Relaxed structures: P42/mnm MgF2(101) on P-3m1 Mg3Sb2(10-11)

3 cells of MgF2(101) on 2 of Mg3Sb2(10-11), with [010] along [1-210]; the film is strained by −0.3% and −0.6% in the plane and +0.5% along its normal. The learned potential PET-MAD placed the film on the substrate, for up to three pairs of terminations. DFT then relaxed up to 6 Å on each side of the interface, with the rest of the substrate held and the rest of the film rigid, and the same atoms of each slab alone.

The interface (96 F, 90 Mg and 28 Sb atoms), relaxed in r2SCAN+rVV10:
214
Lattice="4.5591 0 0 0 16.4286 0 0 0 57.6" pbc="T T F"
Mg 4.556 1.534 7.153
Mg 2.276 9.749 7.153
Sb 2.276 3.074 7.522
Sb 4.556 11.288 7.522
Mg 4.558 5.121 8.207
Sb 2.277 7.112 8.164
Mg 2.279 13.335 8.207
Sb 4.556 15.327 8.164
Mg 2.276 0.375 9.002
Mg 4.555 8.589 9.002
Mg 2.282 3.335 10.353
Mg 0.002 11.549 10.353
Sb 4.558 4.881 11.079
Sb 2.278 13.095 11.079
Mg 2.284 6.996 11.287
Mg 0.004 15.21 11.287
Sb 2.28 0.794 11.785
Sb 0 9.008 11.785
Mg 0 2.308 12.456
Mg 2.28 10.523 12.456
Mg 0 5.255 13.842
Mg 2.28 13.469 13.842
Sb 2.28 6.769 14.513
Sb 0 14.983 14.513
Mg 2.28 0.623 14.88
Mg 0 8.838 14.88
Sb 0 2.692 15.247
Sb 2.28 10.906 15.247
Mg 2.28 4.206 15.918
Mg 0 12.42 15.918
Mg 2.28 7.153 17.305
Mg 0 15.367 17.305
Sb 2.28 0.453 17.976
Sb 0 8.667 17.976
Mg 0 2.521 18.343
Mg 2.28 10.735 18.343
Sb 2.28 4.589 18.71
Sb 0 12.804 18.71
Mg 0 6.104 19.38
Mg 2.28 14.318 19.38
Mg 2.28 0.836 20.767
Mg 0 9.05 20.767
Sb 0 2.35 21.438
Sb 2.28 10.565 21.438
Mg 2.28 4.419 21.805
Mg 0 12.633 21.805
Sb 0 6.487 22.172
Sb 2.28 14.701 22.172
Mg 2.28 8.002 22.843
Mg 0 16.216 22.843
Mg 0 2.734 24.229
Mg 2.28 10.948 24.229
Sb 2.279 4.234 24.885
Sb 0 12.449 24.885
Mg 4.47 6.329 25.329
Mg 2.364 14.543 25.328
Sb 0.126 0.172 25.645
Sb 2.15 8.387 25.645
Mg 2.414 1.694 26.314
Mg 4.422 9.908 26.314
Mg 2.325 4.712 27.62
Mg 4.505 12.928 27.62
Sb 4.507 6.111 28.439
Sb 2.323 14.326 28.442
Mg 0.541 0.058 28.76
Mg 1.725 8.274 28.761
Sb 2.775 2.046 29.111
Sb 4.05 10.261 29.11
Mg 0.433 3.661 29.753
Mg 1.833 11.876 29.755
F 1.356 7.9 30.893
F 0.906 16.114 30.893
F 1.398 4.995 31.098
F 0.866 13.209 31.098
F 0.631 2.645 31.471
F 1.634 10.86 31.472
Mg 0.202 6.427 31.668
Mg 2.061 14.641 31.667
Mg 4.41 0.937 31.89
Mg 2.411 9.151 31.892
Mg 2.3 3.593 32.005
Mg 4.522 11.807 32.004
F 3.718 4.802 32.559
F 3.367 7.532 32.56
F 3.103 13.016 32.559
F 3.454 15.746 32.56
F 3.033 1.964 32.732
F 3.789 10.178 32.732
F 0.979 6.291 33.54
F 1.282 14.505 33.539
F 0.804 0.797 33.636
F 1.458 9.012 33.637
F 1.449 3.608 33.779
F 0.812 11.822 33.779
Mg 0.01 4.738 34.387
Mg 2.343 7.418 34.367
Mg 2.252 12.952 34.387
Mg 4.477 15.632 34.366
Mg 2.208 1.946 34.484
Mg 0.053 10.161 34.484
F 3.126 0.355 35.189
F 3.677 3.1 35.179
F 3.192 5.849 35.181
F 3.694 8.57 35.189
F 3.142 11.313 35.178
F 3.628 14.063 35.181
F 1.369 1.886 36.237
F 0.875 4.647 36.203
F 1.391 7.369 36.158
F 0.892 10.1 36.236
F 1.386 12.862 36.203
F 0.87 15.583 36.158
Mg 2.27 0.303 36.97
Mg 4.549 3.041 36.97
Mg 2.27 5.779 36.97
Mg 4.549 8.517 36.97
Mg 2.27 11.255 36.97
Mg 4.549 13.993 36.97
F 3.658 1.446 37.738
F 3.163 4.185 37.738
F 3.658 6.922 37.738
F 3.163 9.661 37.738
F 3.658 12.398 37.738
F 3.163 15.138 37.738
F 1.376 0.234 38.739
F 0.883 2.973 38.739
F 1.376 5.71 38.739
F 0.883 8.449 38.739
F 1.376 11.187 38.739
F 0.883 13.925 38.739
Mg 4.549 1.38 39.508
Mg 2.27 4.117 39.508
Mg 4.549 6.856 39.508
Mg 2.27 9.594 39.508
Mg 4.549 12.332 39.508
Mg 2.27 15.07 39.508
F 3.163 2.524 40.276
F 3.658 5.261 40.276
F 3.163 8 40.276
F 3.658 10.737 40.276
F 3.163 13.476 40.276
F 3.658 16.213 40.276
F 0.883 1.312 41.277
F 1.376 4.049 41.278
F 0.883 6.788 41.277
F 1.376 9.525 41.278
F 0.883 12.264 41.277
F 1.376 15.001 41.278
Mg 2.27 2.456 42.046
Mg 4.549 5.194 42.046
Mg 2.27 7.932 42.046
Mg 4.549 10.671 42.046
Mg 2.27 13.408 42.046
Mg 4.549 16.147 42.046
F 3.163 0.863 42.814
F 3.658 3.599 42.814
F 3.163 6.339 42.814
F 3.658 9.075 42.814
F 3.163 11.815 42.814
F 3.658 14.552 42.814
F 1.376 2.388 43.815
F 0.883 5.127 43.815
F 1.376 7.864 43.815
F 0.883 10.603 43.815
F 1.376 13.34 43.815
F 0.883 16.079 43.815
Mg 2.27 0.795 44.584
Mg 4.549 3.533 44.584
Mg 2.27 6.271 44.584
Mg 4.549 9.009 44.584
Mg 2.27 11.747 44.584
Mg 4.549 14.485 44.584
F 3.658 1.938 45.352
F 3.163 4.677 45.352
F 3.658 7.414 45.352
F 3.163 10.153 45.352
F 3.658 12.89 45.352
F 3.163 15.63 45.352
F 1.378 0.732 46.361
F 0.879 3.476 46.362
F 1.378 6.208 46.361
F 0.879 8.952 46.362
F 1.378 11.684 46.361
F 0.879 14.428 46.362
Mg 0.013 1.881 47.134
Mg 2.25 4.619 47.134
Mg 0.013 7.357 47.134
Mg 2.25 10.096 47.134
Mg 0.013 12.833 47.134
Mg 2.25 15.572 47.134
F 3.657 0.286 47.848
F 3.167 3.027 47.849
F 3.657 5.762 47.848
F 3.167 8.503 47.849
F 3.657 11.238 47.848
F 3.167 13.98 47.849
F 0.881 1.805 48.971
F 1.385 4.542 48.971
F 0.881 7.281 48.971
F 1.385 10.018 48.971
F 0.881 12.757 48.971
F 1.385 15.495 48.971
Mg 4.423 0.175 49.645
Mg 2.402 2.913 49.644
Mg 4.423 5.652 49.645
Mg 2.402 8.389 49.644
Mg 4.423 11.128 49.645
Mg 2.402 13.866 49.644
F 3.164 1.375 50.436
F 3.657 4.114 50.438
F 3.164 6.851 50.436
F 3.657 9.59 50.438
F 3.164 12.327 50.436
F 3.657 15.066 50.438

The strained slab of P42/mnm MgF2(101) alone (96 F and 48 Mg atoms), relaxed in r2SCAN+rVV10:
144
Lattice="4.5591 0 0 0 16.4286 0 0 0 33.6" pbc="T T F"
F 0.872 2.459 7.144
F 1.377 5.197 7.144
F 0.872 7.935 7.144
F 1.377 10.673 7.144
F 0.872 13.412 7.144
F 1.377 16.15 7.144
Mg 0.113 0.916 7.923
Mg 2.136 3.654 7.923
Mg 0.113 6.392 7.923
Mg 2.136 9.13 7.923
Mg 0.113 11.868 7.923
Mg 2.136 14.606 7.923
F 3.148 2.017 8.599
F 3.66 4.756 8.6
F 3.148 7.494 8.599
F 3.66 10.232 8.599
F 3.148 12.97 8.6
F 3.661 15.708 8.6
F 0.871 0.799 9.723
F 1.379 3.537 9.722
F 0.871 6.275 9.722
F 1.379 9.013 9.722
F 0.871 11.752 9.723
F 1.379 14.489 9.722
Mg 2.286 1.937 10.434
Mg 4.523 4.675 10.434
Mg 2.287 7.413 10.434
Mg 4.523 10.151 10.434
Mg 2.287 12.889 10.434
Mg 4.523 15.627 10.434
F 3.15 0.342 11.208
F 3.66 3.079 11.208
F 3.149 5.818 11.208
F 3.66 8.556 11.208
F 3.15 11.294 11.208
F 3.66 14.032 11.208
F 1.386 1.885 12.222
F 0.865 4.624 12.222
F 1.386 7.362 12.222
F 0.865 10.1 12.222
F 1.386 12.838 12.222
F 0.865 15.576 12.222
Mg 2.266 0.287 12.993
Mg 4.544 3.026 12.993
Mg 2.266 5.763 12.993
Mg 4.544 8.502 12.993
Mg 2.266 11.239 12.993
Mg 4.544 13.978 12.993
F 3.653 1.43 13.761
F 3.158 4.17 13.761
F 3.653 6.907 13.761
F 3.158 9.646 13.761
F 3.653 12.383 13.761
F 3.158 15.122 13.761
F 1.372 0.219 14.762
F 0.879 2.958 14.762
F 1.372 5.695 14.762
F 0.879 8.434 14.762
F 1.372 11.171 14.762
F 0.879 13.91 14.762
Mg 4.544 1.364 15.531
Mg 2.266 4.102 15.531
Mg 4.544 6.84 15.531
Mg 2.266 9.578 15.531
Mg 4.544 12.317 15.531
Mg 2.266 15.054 15.531
F 3.158 2.509 16.299
F 3.653 5.245 16.299
F 3.158 7.985 16.299
F 3.653 10.722 16.299
F 3.158 13.461 16.299
F 3.653 16.198 16.299
F 0.879 1.296 17.3
F 1.372 4.034 17.3
F 0.879 6.772 17.3
F 1.372 9.51 17.3
F 0.879 12.249 17.3
F 1.372 14.986 17.3
Mg 2.266 2.441 18.069
Mg 4.544 5.179 18.069
Mg 2.266 7.917 18.069
Mg 4.544 10.655 18.069
Mg 2.266 13.393 18.069
Mg 4.544 16.131 18.069
F 3.158 0.847 18.837
F 3.653 3.584 18.837
F 3.158 6.323 18.837
F 3.653 9.06 18.837
F 3.158 11.8 18.837
F 3.653 14.536 18.837
F 1.372 2.372 19.838
F 0.879 5.111 19.838
F 1.372 7.848 19.838
F 0.879 10.587 19.838
F 1.372 13.325 19.838
F 0.879 16.064 19.838
Mg 2.266 0.779 20.607
Mg 4.544 3.518 20.607
Mg 2.266 6.255 20.607
Mg 4.544 8.994 20.607
Mg 2.266 11.732 20.607
Mg 4.544 14.47 20.607
F 3.653 1.923 21.375
F 3.158 4.662 21.375
F 3.653 7.399 21.375
F 3.158 10.138 21.375
F 3.653 12.875 21.375
F 3.158 15.614 21.375
F 1.373 0.716 22.384
F 0.875 3.46 22.385
F 1.373 6.193 22.384
F 0.875 8.937 22.385
F 1.373 11.669 22.384
F 0.875 14.413 22.385
Mg 0.008 1.866 23.157
Mg 2.245 4.604 23.157
Mg 0.008 7.342 23.157
Mg 2.245 10.08 23.157
Mg 0.008 12.818 23.157
Mg 2.245 15.556 23.157
F 3.652 0.271 23.871
F 3.163 3.012 23.872
F 3.652 5.747 23.871
F 3.163 8.488 23.872
F 3.652 11.223 23.871
F 3.163 13.964 23.872
F 0.877 1.789 24.994
F 1.38 4.527 24.994
F 0.877 7.265 24.994
F 1.38 10.003 24.994
F 0.877 12.742 24.994
F 1.38 15.479 24.994
Mg 4.419 0.16 25.668
Mg 2.397 2.898 25.667
Mg 4.419 5.636 25.668
Mg 2.397 8.374 25.667
Mg 4.419 11.112 25.668
Mg 2.397 13.85 25.667
F 3.159 1.36 26.459
F 3.653 4.099 26.461
F 3.159 6.836 26.459
F 3.653 9.575 26.461
F 3.159 12.312 26.459
F 3.653 15.051 26.461
